Relaxed structures from a DFT study of La on Al's site in YAl3N4 (Cm)

They can include metastable forms and reference structures, such as a clean host or a free molecule. Learned potentials proposed many of the starting structures, and made any amorphous part.

A periodic cell (26 Al, 1 La, 36 N and 9 Y atoms, charge -1, atomic moments summing to 0.5 μB), relaxed in r2SCAN:
72
Lattice="0 -9.8123 0 9.1326 0 5.0285 -8.6343 -4.9061 5.0669" pbc="T T T"
Y -0.001 -9.814 0.026
N 0.122 -8.158 1.313
N 0.186 -4.908 1.317
N 0.12 -1.658 1.314
Al 1.822 -8.172 2.052
Al 1.887 -4.907 2.066
Al 1.822 -1.642 2.053
Al -1.358 -8.182 2.428
Al -1.291 -4.909 2.44
Al -1.359 -1.632 2.427
Al 4.412 -9.815 2.497
N -1.239 -9.813 3.421
N -1.201 -6.565 3.366
N 4.744 -4.91 3.382
N -1.202 -3.252 3.365
N 4.64 -8.166 3.501
N 4.635 -1.652 3.502
N 1.266 -8.199 3.867
N 1.32 -4.905 3.923
N 1.264 -1.612 3.866
N -4.588 -9.814 4.005
N -4.665 -6.535 3.958
N -4.664 -3.282 3.957
N 7.047 -9.815 4.317
Al 0.392 -9.812 4.4
Al 0.395 -6.559 4.415
Al 6.335 -4.908 4.438
Al 0.394 -3.254 4.415
Al -5.486 -11.441 4.515
Al -5.489 -8.188 4.515
Al -5.528 -4.909 4.504
Al 6.239 -8.17 4.582
Al 6.236 -1.645 4.581
Y -2.711 -6.51 4.991
Y 3.25 -4.908 5.007
Y -2.71 -3.303 4.988
Y 3.102 -11.465 5.079
Y -2.669 -9.816 5.093
Y 3.105 -8.166 5.076
N -2.941 -4.908 6.344
N 0.394 -12.757 6.395
N -2.519 -11.511 6.399
N 3.364 -9.814 6.401
N -2.521 -8.119 6.399
N 0.39 -6.868 6.394
N 3.434 -6.52 6.368
N 3.437 -3.298 6.369
N -5.792 -11.461 6.519
N 0.121 -9.812 6.506
N -5.792 -8.168 6.519
N -5.941 -4.908 6.507
N 6.067 -4.909 6.49
N 5.997 -8.152 6.577
N 5.998 -1.661 6.575
Al -0.795 -11.404 7.103
Al -0.797 -8.22 7.103
Al 5.094 -6.526 7.136
La -0.725 -4.902 7.142
Al 5.096 -3.29 7.136
Al 5.062 -9.813 7.154
Al -4.017 -11.485 7.516
Al 1.896 -9.815 7.516
Al -4.018 -8.145 7.517
Al 1.994 -6.612 7.496
Al 1.997 -3.206 7.498
N 1.967 -4.91 8.431
N 2.059 -11.422 8.519
N 2.056 -8.209 8.518
N -1.437 -11.473 9.001
N -1.44 -8.151 9.001
Y 0.503 -11.445 10.066
Y 0.5 -8.184 10.067

A periodic cell (26 Al, 1 La, 36 N and 9 Y atoms, charge +1, atomic moments summing to 0.8 μB), relaxed in r2SCAN:
72
Lattice="0 -9.8123 0 9.1326 0 5.0285 -8.6343 -4.9061 5.0669" pbc="T T T"
Y 0.059 -9.808 0.119
N 0.162 -4.904 1.345
N 0.135 -8.125 1.368
N 0.133 -1.682 1.372
Al 1.858 -8.159 2.065
Al 1.873 -4.908 2.079
Al 1.861 -1.654 2.06
Al -1.356 -8.167 2.463
Al -1.312 -4.91 2.465
Al -1.36 -1.649 2.463
N -1.222 -9.814 3.424
N 4.706 -8.196 3.448
N 4.74 -4.911 3.404
N 4.713 -1.624 3.44
N -1.204 -6.54 3.453
N -1.206 -3.278 3.453
N 1.311 -8.208 3.889
N -4.722 -6.541 3.934
N 1.276 -4.907 3.95
N -4.732 -3.276 3.925
N 1.309 -1.597 3.885
N -4.598 -9.816 4.006
N 7.112 -9.825 4.341
Al 0.41 -9.808 4.417
Al 0.436 -6.604 4.417
Al 0.442 -3.208 4.396
Al -5.525 -11.424 4.503
Al -5.521 -8.204 4.502
Al -5.571 -4.911 4.457
Al 6.334 -4.913 4.451
Al 6.268 -8.156 4.586
Al 6.272 -1.674 4.584
Y -2.813 -13.051 4.956
Y 3.196 -11.44 5.034
Y 3.187 -8.189 5.048
Y -2.797 -6.586 4.968
Y 3.222 -4.914 5.001
Y -2.668 -9.813 5.088
N -2.846 -4.906 6.244
N 3.407 -6.534 6.346
N 3.408 -3.282 6.335
N 0.364 -12.757 6.366
N -2.529 -11.501 6.396
N 3.369 -9.82 6.398
N -2.532 -8.139 6.399
N 0.337 -6.84 6.386
N -5.795 -11.451 6.527
N 0.121 -9.812 6.482
N -5.796 -8.177 6.526
N -5.917 -4.908 6.474
N 6.054 -4.91 6.509
N 6.007 -8.152 6.576
N 6.006 -1.672 6.576
Al -0.822 -11.383 7.113
Al -0.819 -8.23 7.113
Al 5.067 -6.527 7.119
Al 5.066 -3.29 7.115
Al 5.061 -9.818 7.165
La -0.745 -4.875 7.195
Al -4.011 -11.469 7.518
Al 1.883 -9.814 7.492
Al -4.015 -8.166 7.516
Al 1.978 -6.619 7.485
Al -4.169 -4.908 7.493
Al 2.001 -3.198 7.494
N 1.903 -4.909 8.41
N 2.018 -11.417 8.504
N 2.021 -8.213 8.504
N -1.426 -11.476 9.002
N -1.426 -8.166 9.004
Y 0.501 -11.438 10.085
Y 0.503 -8.183 10.084

A periodic cell (26 Al, 1 La, 36 N and 9 Y atoms, charge +3, atomic moments summing to 0.7 μB), relaxed in r2SCAN:
72
Lattice="0 -9.8123 0 9.1326 0 5.0285 -8.6343 -4.9061 5.0669" pbc="T T T"
N 0.141 -8.221 1.214
N 0.139 -1.593 1.215
N 0.127 -4.908 1.322
Al 1.824 -8.179 2.037
Al 1.824 -1.633 2.037
Al 1.782 -4.906 2.119
Al -1.358 -8.21 2.348
Al -1.397 -4.908 2.344
Al -1.36 -1.606 2.348
Al 4.452 -6.508 2.471
Al 4.452 -3.306 2.47
Al 4.399 -9.814 2.741
N -1.224 -9.814 3.32
N -1.471 -6.565 3.283
N -1.469 -3.252 3.283
N 4.522 -8.11 3.527
N 4.661 -4.906 3.454
N 4.521 -1.706 3.527
N 1.216 -8.193 3.811
N 1.215 -1.615 3.811
N -4.541 -9.813 3.963
N 1.152 -4.904 4.012
N -4.635 -13.085 4.069
N -4.633 -6.542 4.068
Al 0.228 -6.641 4.199
Al 0.228 -3.169 4.199
Al 0.363 -9.811 4.345
Al 6.152 -8.038 4.438
Al 6.311 -4.906 4.389
Al 6.152 -1.776 4.437
Al -5.403 -11.332 4.68
Al -5.401 -8.294 4.681
Al -5.409 -4.908 4.795
Y 8.891 -9.813 4.938
Y -2.633 -9.811 4.98
Y 3.217 -4.909 5.075
Y 2.99 -11.526 5.157
Y 2.991 -8.103 5.157
Y -2.556 -6.438 5.299
Y -2.558 -3.372 5.299
N -0.337 -12.771 5.96
N -0.334 -6.849 5.961
N -2.758 -11.429 6.375
N 3.354 -9.815 6.358
N -2.756 -8.194 6.376
N 6.077 -8.23 6.383
N 3.574 -6.492 6.449
N 6.105 -4.907 6.367
N 3.571 -3.326 6.449
N 6.075 -1.584 6.384
N 0.093 -9.81 6.506
N -5.881 -11.418 6.575
N -5.882 -8.207 6.574
N -5.744 -4.907 6.64
La 0.252 -4.905 6.879
Al -0.961 -11.365 7.03
Al -0.96 -8.256 7.031
Al 5.072 -9.813 7.064
Al 5.342 -6.539 7.102
Al 5.339 -3.277 7.101
N -2.302 -4.908 7.281
Al 1.946 -9.814 7.556
Al 2.832 -13.061 8.067
Al 2.833 -6.569 8.066
N 2.171 -11.418 8.576
N 2.173 -8.213 8.575
N -1.75 -4.905 8.581
N 2.142 -4.91 8.722
N -1.444 -11.466 8.913
N -1.441 -8.157 8.914
Y 0.512 -11.435 10.018
Y 0.515 -8.191 10.018

A periodic cell (53 Al, 1 La, 72 N and 18 Y atoms), relaxed in r2SCAN:
144
Lattice="-6.4205 -3.2708 -10.0826 -5.9223 -11.4476 0.0128 -11.8446 6.5415 0.0256" pbc="T T T"
Y -12.325 -11.478 -10.051
Y -12.318 -4.913 -10.056
Y -18.244 0.035 -10.042
Y -18.215 3.279 -9.984
N -12.194 -9.82 -8.736
N -18.103 -8.18 -8.744
N -12.223 -6.568 -8.73
N -9.586 -4.957 -8.681
N -21.338 -4.864 -8.654
N -18.102 -4.89 -8.721
N -12.177 -3.275 -8.71
N -18.126 -1.612 -8.714
N -9.587 -1.582 -8.695
N -15.437 -0.038 -8.676
N -12.211 0 -8.742
N -12.189 -13.086 -8.62
N -15.453 -9.819 -8.598
N -21.374 -8.179 -8.594
N -9.515 -8.171 -8.609
N -15.465 -6.543 -8.604
N -15.452 -3.265 -8.605
N -18.125 1.647 -8.615
Al -10.482 -9.785 -8.002
Al -16.407 -8.181 -7.992
Al -10.521 -6.56 -8.003
Al -22.257 -6.444 -7.976
Al -16.404 -4.905 -7.977
Al -10.443 -3.267 -7.966
Al -16.414 -1.657 -7.982
Al -10.516 0.018 -8.003
Al -16.35 1.544 -7.992
Al -7.894 -4.946 -7.702
Al -7.892 -1.588 -7.71
Al -13.68 -9.802 -7.625
Al -19.586 -8.182 -7.633
Al -13.712 -6.544 -7.636
Al -19.59 -4.901 -7.626
Al -13.67 -3.264 -7.615
Al -19.604 -1.643 -7.598
Al -13.693 -0.004 -7.649
N -8.079 -3.264 -6.831
N -19.43 -6.55 -6.672
N -13.507 1.633 -6.682
N -13.549 -11.444 -6.64
N -13.568 -8.165 -6.643
N -7.636 -6.537 -6.643
N -13.596 -4.915 -6.648
N -19.498 -3.29 -6.613
N -13.598 -1.613 -6.632
N -10.79 -12.746 -6.162
N -16.728 1.307 -6.153
N -11.064 -9.705 -6.142
N -16.954 -8.189 -6.124
N -11.057 -6.5 -6.13
N -16.974 -4.929 -6.113
N -11.174 -3.26 -6.131
N -17.007 -1.734 -6.125
N -11.035 -0.017 -6.125
Al -11.903 -11.333 -5.642
Al -11.954 -8.122 -5.619
Al -17.834 -6.561 -5.63
Al -11.992 -4.907 -5.622
Al -17.882 -3.322 -5.588
La -6.019 -3.261 -5.609
Al -11.987 -1.613 -5.611
Al -17.838 -0.104 -5.619
Al -11.907 1.628 -5.643
Y -9.157 -9.818 -5.032
Y -15.04 -8.176 -5.018
Y -20.806 -6.49 -4.962
Y -9.126 -6.534 -5.03
Y -15.063 -4.899 -5.015
Y -9.319 -3.27 -5.009
Y -15.1 -1.628 -5.023
Y -9.103 -0.014 -5.024
Y -14.896 1.589 -4.984
N -8.974 -8.174 -3.693
N -14.92 -6.536 -3.674
N -8.971 -4.898 -3.68
N -14.901 -3.261 -3.673
N -8.956 -1.651 -3.673
N -8.986 1.631 -3.69
N -14.977 3.269 -3.668
N -8.946 -11.406 -3.634
N -12.247 -8.163 -3.578
N -18.187 -6.55 -3.57
N -6.305 -6.536 -3.564
N -12.235 -4.904 -3.567
N -12.213 -1.637 -3.561
N -14.884 -0.039 -3.631
N -6.31 -0.001 -3.579
N -12.264 1.635 -3.593
N -18.14 -3.272 -3.542
N -6.336 -3.277 -3.177
Al -7.274 1.635 -2.951
Al -7.269 -8.174 -2.946
Al -13.209 -6.535 -2.943
Al -19.092 -4.882 -2.878
Al -7.314 -4.91 -2.852
Al -13.195 -3.267 -2.941
Al -13.179 -0.024 -2.916
Al -13.229 3.265 -2.925
Al -7.299 -1.637 -2.841
Al -10.47 -8.175 -2.593
Al -16.405 -6.545 -2.57
Al -10.459 -4.916 -2.562
Al -16.382 -3.267 -2.557
Al -10.45 -1.627 -2.563
Al -4.54 0.002 -2.591
Al -10.479 1.638 -2.593
Al -4.53 -3.272 -2.477
Al -16.378 0.003 -2.544
N -10.341 -9.802 -1.613
N -10.35 -6.556 -1.595
N -16.285 -4.911 -1.574
N -10.341 -3.269 -1.591
N -16.265 -1.641 -1.564
N -4.387 -1.596 -1.572
N -10.338 0.013 -1.602
N -10.358 3.266 -1.603
N -4.375 -4.935 -1.549
N -7.826 -8.174 -1.077
N -13.78 -6.543 -1.083
N -13.767 -3.275 -1.076
N -13.73 -0.003 -1.058
N -7.824 1.635 -1.089
N -13.749 3.272 -1.061
N -7.898 -4.935 -1.02
N -7.87 -1.609 -1.006
N -1.871 0.014 -1.043
Al -8.732 -9.8 -0.589
Al -14.655 -4.908 -0.569
Al -14.638 -1.624 -0.565
Al -2.795 -1.621 -0.573
Al -8.726 3.255 -0.594
Al -8.747 -6.565 -0.54
Al -8.742 -3.269 -0.532
Al -8.732 0.021 -0.543
Al -14.625 1.624 -0.522
Y -11.857 -6.546 0.002
Y -5.934 -4.917 -0.009
Y -11.842 -3.257 0.018
Y -11.815 0.017 0.022
Y -5.888 1.622 0.01

A periodic cell (54 Al, 72 N and 18 Y atoms), relaxed in r2SCAN:
144
Lattice="-6.4205 -3.2708 -10.0826 -5.9223 -11.4476 0.0128 -11.8446 6.5415 0.0256" pbc="T T T"
N -12.191 -13.083 -8.721
N -12.191 -9.812 -8.722
N -18.113 -8.177 -8.708
N -12.191 -6.542 -8.721
N -18.113 -4.906 -8.709
N -12.19 -3.271 -8.721
N -18.113 -1.635 -8.708
N -12.191 0 -8.722
N -18.113 1.635 -8.709
N -15.445 -9.813 -8.601
N -21.367 -8.177 -8.588
N -9.522 -8.177 -8.613
N -15.445 -6.542 -8.601
N -21.367 -4.906 -8.588
N -9.522 -4.906 -8.614
N -15.444 -3.271 -8.6
N -9.522 -1.636 -8.613
N -15.444 0 -8.601
Al -10.485 -9.812 -7.984
Al -16.407 -8.177 -7.971
Al -22.33 -6.541 -7.958
Al -10.485 -6.542 -7.984
Al -16.408 -4.906 -7.971
Al -10.485 -3.271 -7.984
Al -16.407 -1.635 -7.971
Al -10.485 0 -7.984
Al -16.407 1.635 -7.971
Al -13.676 -9.812 -7.616
Al -19.598 -8.177 -7.603
Al -13.676 -6.541 -7.615
Al -19.598 -4.905 -7.602
Al -7.753 -4.906 -7.628
Al -13.675 -3.271 -7.615
Al -19.598 -1.635 -7.602
Al -7.753 -1.635 -7.628
Al -13.675 0 -7.615
N -13.553 -11.447 -6.629
N -13.553 -8.177 -6.63
N -19.475 -6.541 -6.617
N -7.63 -6.541 -6.642
N -13.553 -4.906 -6.629
N -19.475 -3.27 -6.617
N -7.63 -3.271 -6.642
N -13.552 -1.635 -6.629
N -13.553 1.636 -6.63
N -11.051 -9.812 -6.115
N -16.974 -8.177 -6.102
N -11.052 -6.542 -6.115
N -16.974 -4.906 -6.102
N -11.051 -3.271 -6.115
N -16.973 -1.635 -6.102
N -5.129 -1.635 -6.128
N -11.051 0 -6.115
N -16.974 1.635 -6.102
Al -11.94 -11.448 -5.602
Al -11.94 -8.177 -5.603
Al -17.862 -6.542 -5.59
Al -11.94 -4.906 -5.602
Al -17.861 -3.271 -5.589
Al -6.017 -3.271 -5.615
Al -11.939 -1.636 -5.602
Al -17.862 0 -5.59
Al -11.94 1.635 -5.603
Y -9.123 -9.812 -5.028
Y -15.046 -8.177 -5.016
Y -20.968 -6.541 -5.002
Y -9.124 -6.541 -5.028
Y -15.046 -4.906 -5.015
Y -9.123 -3.271 -5.028
Y -15.046 -1.635 -5.015
Y -9.124 0 -5.028
Y -15.046 1.635 -5.016
N -8.98 -11.447 -3.68
N -8.98 -8.177 -3.68
N -14.903 -6.542 -3.667
N -8.981 -4.906 -3.68
N -14.903 -3.271 -3.667
N -8.98 -1.636 -3.68
N -14.903 0 -3.667
N -8.98 1.635 -3.68
N -14.903 3.271 -3.667
N -12.235 -8.177 -3.56
N -6.312 -6.542 -3.572
N -12.235 -4.906 -3.559
N -6.312 -3.271 -3.572
N -12.234 -1.636 -3.559
N -6.312 0 -3.572
N -12.234 1.635 -3.559
N -18.157 -6.542 -3.547
N -18.157 -3.271 -3.546
Al -7.275 -8.177 -2.943
Al -13.197 -6.542 -2.93
Al -19.119 -4.906 -2.917
Al -7.275 -4.906 -2.943
Al -13.197 -3.271 -2.929
Al -7.274 -1.635 -2.942
Al -13.197 0 -2.93
Al -7.275 1.635 -2.943
Al -13.197 3.27 -2.93
Al -10.465 -8.177 -2.574
Al -16.388 -6.541 -2.561
Al -10.466 -4.906 -2.574
Al -16.387 -3.27 -2.561
Al -4.543 -3.27 -2.587
Al -10.465 -1.635 -2.573
Al -16.388 0.001 -2.561
Al -4.543 0.001 -2.587
Al -10.465 1.636 -2.574
N -10.342 -9.812 -1.588
N -10.343 -6.541 -1.589
N -16.265 -4.906 -1.576
N -4.42 -4.905 -1.601
N -10.342 -3.271 -1.588
N -16.264 -1.635 -1.575
N -4.42 -1.635 -1.601
N -10.342 0 -1.588
N -10.342 3.271 -1.589
N -7.841 -8.177 -1.074
N -13.763 -6.542 -1.061
N -7.841 -4.906 -1.074
N -13.764 -3.271 -1.061
N -7.841 -1.635 -1.073
N -13.763 0 -1.061
N -1.919 0 -1.087
N -7.841 1.635 -1.074
N -13.763 3.271 -1.061
Al -8.729 -9.812 -0.561
Al -8.729 -6.542 -0.562
Al -8.729 -3.271 -0.561
Al -2.807 -1.635 -0.574
Al -8.729 0 -0.561
Al -8.729 3.271 -0.561
Al -14.652 -4.907 -0.549
Al -14.651 -1.635 -0.548
Al -14.652 1.635 -0.548
Y -5.913 -8.177 0.013
Y -11.836 -6.541 0.026
Y -17.758 -4.906 0.039
Y -5.914 -4.906 0.013
Y -11.836 -3.271 0.026
Y -5.913 -1.635 0.013
Y -11.835 0 0.026
Y -5.913 1.635 0.013
Y -11.836 3.271 0.026

A periodic cell (53 Al, 1 La, 72 N and 18 Y atoms, charge +1, atomic moments summing to 0.7 μB), relaxed in r2SCAN:
144
Lattice="-6.4205 -3.2708 -10.0826 -5.9223 -11.4476 0.0128 -11.8446 6.5415 0.0256" pbc="T T T"
Y -12.294 -4.898 -10.059
Y -18.195 -3.256 -10.053
Y -12.293 -1.659 -10.053
Y -12.325 -11.497 -10.04
Y -18.176 3.292 -9.953
N -12.199 -9.815 -8.758
N -18.114 -8.179 -8.75
N -12.24 -6.586 -8.772
N -12.225 0.008 -8.751
N -9.599 -4.992 -8.702
N -21.332 -4.851 -8.663
N -18.093 -4.889 -8.718
N -12.124 -3.283 -8.679
N -18.137 -1.582 -8.738
N -9.602 -1.537 -8.735
N -15.428 -0.05 -8.675
N -12.185 -13.093 -8.556
N -15.457 -9.805 -8.611
N -21.393 -8.179 -8.584
N -9.51 -8.186 -8.596
N -15.464 -6.54 -8.631
N -15.449 -3.262 -8.622
N -18.142 1.632 -8.607
Al -10.496 -9.788 -7.998
Al -16.411 -8.175 -8.006
Al -10.551 -6.577 -8.02
Al -22.226 -6.411 -7.975
Al -16.389 -4.903 -7.984
Al -16.415 -1.651 -7.996
Al -10.532 0.039 -8.022
Al -16.341 1.507 -8.012
Al -10.362 -3.255 -7.909
Al -13.714 -6.544 -7.652
Al -7.936 -4.98 -7.726
Al -7.944 -1.55 -7.749
Al -13.689 -9.79 -7.643
Al -19.586 -8.181 -7.629
Al -19.581 -4.893 -7.629
Al -13.649 -3.265 -7.617
Al -19.59 -1.649 -7.588
Al -13.69 -0.01 -7.645
N -8.231 -3.262 -6.954
N -13.583 -8.164 -6.655
N -19.429 -6.54 -6.675
N -13.591 -4.915 -6.659
N -13.519 1.631 -6.677
N -13.557 -11.438 -6.65
N -7.646 -6.535 -6.643
N -19.494 -3.288 -6.612
N -13.59 -1.619 -6.631
N -10.766 -12.701 -6.164
N -11.087 -6.507 -6.159
N -16.743 1.298 -6.177
N -11.071 -9.694 -6.148
N -16.961 -8.187 -6.138
N -16.96 -4.921 -6.12
N -11.144 -3.257 -6.083
N -17.011 -1.73 -6.139
N -11.049 -0.011 -6.145
La -6.05 -3.236 -5.896
Al -17.821 -6.549 -5.65
Al -11.912 1.628 -5.658
Al -11.911 -11.32 -5.643
Al -11.974 -8.123 -5.627
Al -11.986 -4.901 -5.622
Al -17.876 -3.32 -5.59
Al -11.98 -1.617 -5.604
Al -17.846 -0.102 -5.62
Y -9.17 -6.581 -5.064
Y -9.16 -9.842 -5.035
Y -15.05 -8.17 -5.027
Y -20.803 -6.488 -4.97
Y -15.05 -4.896 -5.016
Y -9.255 -3.277 -4.98
Y -15.099 -1.629 -5.032
Y -9.125 0.016 -5.049
Y -14.928 1.577 -5.005
N -8.977 -8.195 -3.698
N -14.919 -6.54 -3.677
N -9.062 -4.97 -3.702
N -14.91 -3.254 -3.675
N -9.018 -1.597 -3.682
N -8.971 1.643 -3.689
N -14.817 3.258 -3.722
N -8.922 -11.42 -3.621
N -12.243 -8.16 -3.584
N -18.131 -6.533 -3.568
N -6.311 -6.54 -3.568
N -12.268 -4.911 -3.566
N -12.233 -1.633 -3.556
N -14.88 -0.034 -3.633
N -6.306 0.008 -3.584
N -12.205 1.616 -3.594
N -18.132 -3.268 -3.542
N -6.8 -3.275 -3.528
Al -7.273 -8.182 -2.952
Al -13.077 3.261 -3.013
Al -13.217 -6.543 -2.943
Al -7.393 -4.98 -2.912
Al -19.065 -4.877 -2.875
Al -13.208 -3.269 -2.941
Al -7.346 -1.567 -2.885
Al -13.175 -0.022 -2.92
Al -7.265 1.651 -2.947
Al -10.476 -8.182 -2.598
Al -16.379 -6.533 -2.557
Al -10.519 -4.93 -2.569
Al -16.384 -3.262 -2.559
Al -10.496 -1.624 -2.571
Al -16.379 -0.005 -2.557
Al -4.536 0 -2.606
Al -10.449 1.629 -2.584
Al -3.802 -3.279 -2.167
N -10.343 -9.814 -1.62
N -10.364 -6.565 -1.594
N -16.283 -4.899 -1.565
N -10.343 -3.271 -1.619
N -16.265 -1.633 -1.555
N -4.348 -1.6 -1.579
N -10.32 0.006 -1.604
N -10.393 3.263 -1.579
N -4.331 -4.947 -1.545
N -7.817 -8.159 -1.084
N -13.805 -6.55 -1.084
N -7.903 -4.936 -1.066
N -13.758 -3.28 -1.07
N -7.815 1.639 -1.085
N -13.89 3.27 -1.132
N -7.836 -1.608 -1.034
N -13.699 -0.025 -1.047
N -1.836 0.042 -1.021
Al -8.733 -9.772 -0.602
Al -14.65 -4.906 -0.571
Al -8.733 -3.263 -0.572
Al -14.629 -1.637 -0.564
Al -8.738 3.246 -0.58
Al -8.758 -6.56 -0.55
Al -2.787 -1.517 -0.508
Al -8.711 0.017 -0.55
Al -14.617 1.517 -0.436
Y -5.95 -4.927 -0.057
Y -11.879 -6.549 -0.005
Y -11.825 -3.256 0.015
Y -11.923 3.317 0.009

A periodic cell (27 Al, 36 N and 9 Y atoms), relaxed in HSE06:
72
Lattice="0 -9.8123 0 9.1326 0 5.0285 -8.6343 -4.9061 5.0669" pbc="T T T"
N 0.15 -8.178 1.34
N 0.15 -4.907 1.34
N 0.15 -1.636 1.34
Al 1.855 -8.176 2.086
Al 1.855 -4.906 2.086
Al 1.855 -1.635 2.087
Al -1.329 -8.178 2.454
Al -1.329 -4.907 2.455
Al -1.329 -1.636 2.454
N -1.211 -9.813 3.444
N 4.711 -8.178 3.431
N -1.212 -6.542 3.444
N 4.711 -4.907 3.431
N -1.211 -3.272 3.444
N 4.711 -1.636 3.431
N -4.628 -9.811 3.971
N 1.295 -8.175 3.958
N -4.628 -6.54 3.971
N 1.295 -4.905 3.959
N -4.628 -3.269 3.971
N 1.295 -1.634 3.959
Al -5.519 -11.447 4.48
Al 0.403 -9.811 4.467
Al -5.519 -8.176 4.48
Al 6.326 -8.176 4.454
Al 0.403 -6.541 4.467
Al -5.519 -4.905 4.48
Al 6.326 -4.905 4.454
Al 0.403 -3.27 4.467
Al 6.326 -1.634 4.455
Y 3.221 -8.178 5.04
Y 3.221 -4.907 5.04
Y 3.221 -1.636 5.04
Y -8.624 -11.448 5.066
Y -2.701 -9.813 5.053
Y -8.624 -8.178 5.066
Y -2.701 -6.542 5.053
Y -8.624 -4.907 5.066
Y -2.701 -3.272 5.053
N -2.562 -11.449 6.394
N 3.36 -9.813 6.381
N -2.562 -8.178 6.394
N 3.36 -6.543 6.381
N -2.562 -4.907 6.394
N 3.36 -3.272 6.381
N -5.816 -11.447 6.526
N 0.107 -9.812 6.513
N -5.816 -8.176 6.526
N 6.029 -8.176 6.5
N 0.106 -6.541 6.513
N -5.816 -4.906 6.526
N 6.029 -4.906 6.5
N 0.107 -3.27 6.513
N 6.029 -1.635 6.5
Al -0.857 -11.447 7.141
Al 5.065 -9.812 7.128
Al -0.857 -8.176 7.141
Al 5.065 -6.541 7.128
Al -0.857 -4.906 7.141
Al 5.066 -3.27 7.128
Al -4.041 -11.449 7.509
Al 1.881 -9.813 7.496
Al -4.041 -8.178 7.508
Al 1.881 -6.542 7.496
Al -4.041 -4.907 7.508
Al 1.881 -3.272 7.496
N 1.999 -11.449 8.485
N 1.999 -8.178 8.485
N 1.999 -4.907 8.485
N -1.418 -11.446 9.013
N -1.418 -8.175 9.013
N -1.418 -4.905 9.013

A periodic cell (26 Al, 1 La, 36 N and 9 Y atoms, charge +1, net moment 1 μB), relaxed in HSE06:
72
Lattice="0 -9.8123 0 9.1326 0 5.0285 -8.6343 -4.9061 5.0669" pbc="T T T"
Y 0.041 -9.812 0.096
N 0.155 -4.909 1.274
N 0.147 -8.188 1.479
N 0.147 -1.624 1.479
Al 1.853 -4.907 2.048
Al 1.949 -8.085 2.088
Al 1.95 -1.726 2.09
Al -1.529 -8.077 2.304
Al -1.529 -1.734 2.304
Al -1.306 -4.907 2.432
N -1.918 -9.812 3.071
N 4.741 -8.18 3.38
N -1.211 -6.559 3.415
N 4.72 -4.904 3.439
N -1.21 -3.254 3.413
N 4.743 -1.629 3.377
N 1.57 -7.893 3.924
N 1.252 -4.906 3.888
N 1.573 -1.918 3.926
N -4.85 -9.813 3.957
N -4.579 -6.511 3.988
N -4.576 -3.301 3.989
La 0.324 -9.814 4.154
Al 6.336 -8.171 4.402
Al 0.441 -6.496 4.425
Al 0.442 -3.316 4.424
Al 6.336 -1.64 4.401
Al -5.51 -4.906 4.491
Al 6.338 -4.905 4.463
Al -5.507 -11.57 4.566
Al -5.507 -8.056 4.564
Y 3.151 -4.908 4.989
Y -8.621 -11.492 5.062
Y -2.936 -9.81 5.058
Y -8.62 -8.135 5.064
Y 3.389 -8.147 5.118
Y -2.651 -6.52 5.06
Y -2.647 -3.29 5.06
Y 3.393 -1.671 5.117
N -2.586 -11.44 6.366
N 3.535 -9.815 6.398
N -2.586 -8.182 6.364
N 5.945 -8.057 6.353
N 3.343 -6.469 6.412
N -2.529 -4.905 6.413
N 3.342 -3.348 6.413
N 5.944 -1.756 6.352
N -5.774 -11.424 6.495
N -5.774 -8.202 6.494
N 0.097 -6.542 6.513
N -5.823 -4.906 6.527
N 6.06 -4.907 6.503
N 0.097 -3.269 6.511
N -0.306 -9.81 6.557
Al 5.331 -9.813 7.131
Al 5.042 -6.467 7.119
Al 5.042 -3.346 7.12
Al -0.918 -11.497 7.182
Al -0.919 -8.124 7.184
Al -0.834 -4.905 7.167
Al -4.031 -11.448 7.524
Al -4.031 -8.174 7.522
Al 1.868 -6.524 7.5
Al -4.038 -4.904 7.487
Al 1.867 -3.289 7.5
Al 2.631 -9.812 7.933
N 2.052 -11.498 8.536
N 2.051 -8.127 8.536
N 1.98 -4.906 8.536
N -1.413 -11.458 9.021
N -1.412 -8.163 9.022
N -1.372 -4.905 9.047

A periodic cell (26 Al, 1 La, 36 N and 9 Y atoms), relaxed in HSE06:
72
Lattice="0 -9.8123 0 9.1326 0 5.0285 -8.6343 -4.9061 5.0669" pbc="T T T"
Y 0 -6.568 0.004
Y 0.001 -3.244 0.005
Y 0.06 -9.813 0.059
N 0.159 -4.907 1.302
N 0.143 -8.177 1.42
N 0.145 -1.635 1.424
Al 1.874 -4.906 2.031
Al 1.926 -8.096 2.062
Al 1.928 -1.716 2.063
Al -1.487 -8.148 2.346
Al -1.488 -1.668 2.345
Al -1.312 -4.909 2.441
N -1.674 -9.814 3.222
N 4.756 -8.187 3.361
N -1.219 -6.567 3.409
N 4.71 -4.906 3.44
N -1.218 -3.251 3.408
N 4.757 -1.626 3.358
N -4.765 -9.809 3.914
N 1.548 -7.906 3.903
N 1.255 -4.907 3.882
N 1.557 -1.913 3.905
N 7.188 -6.554 3.994
N -4.586 -6.532 3.976
N -4.584 -3.275 3.977
N 7.188 -3.254 3.994
Al 6.337 -8.188 4.414
Al 0.434 -6.494 4.41
Al 0.435 -3.319 4.409
Al 6.338 -1.62 4.412
Al -5.534 -11.481 4.466
La 0.387 -9.817 4.491
Al -5.535 -8.139 4.466
Al -5.499 -4.904 4.475
Al 6.313 -4.904 4.49
Y -2.911 -9.812 5.034
Y 3.149 -4.906 4.995
Y -2.651 -13.069 5.066
Y 3.39 -8.134 5.081
Y -2.653 -6.55 5.067
Y 3.396 -1.68 5.084
N -2.52 -11.406 6.382
N 3.289 -9.812 6.372
N -2.52 -8.215 6.38
N 5.916 -8.133 6.397
N 3.349 -6.479 6.401
N -2.529 -4.903 6.384
N 3.35 -3.335 6.403
N 5.916 -1.677 6.395
N -5.762 -11.419 6.463
N -5.76 -8.206 6.462
N 0.106 -6.549 6.499
N -5.817 -4.905 6.506
N 6.05 -4.905 6.513
N 0.105 -3.259 6.498
N 0.109 -9.81 6.904
Al 5.07 -9.812 7.134
Al 5.045 -6.489 7.129
Al -0.832 -4.904 7.14
Al 5.046 -3.322 7.13
Al -0.866 -11.43 7.23
Al -0.866 -8.189 7.229
Al -4.007 -11.444 7.5
Al -4.006 -8.182 7.499
Al 1.869 -6.527 7.495
Al -4.037 -4.906 7.464
Al 1.868 -3.286 7.495
Al 1.916 -9.813 7.613
N 2.002 -11.507 8.521
N 2.001 -8.118 8.521
N 1.998 -4.906 8.508
N -1.364 -4.903 9.027
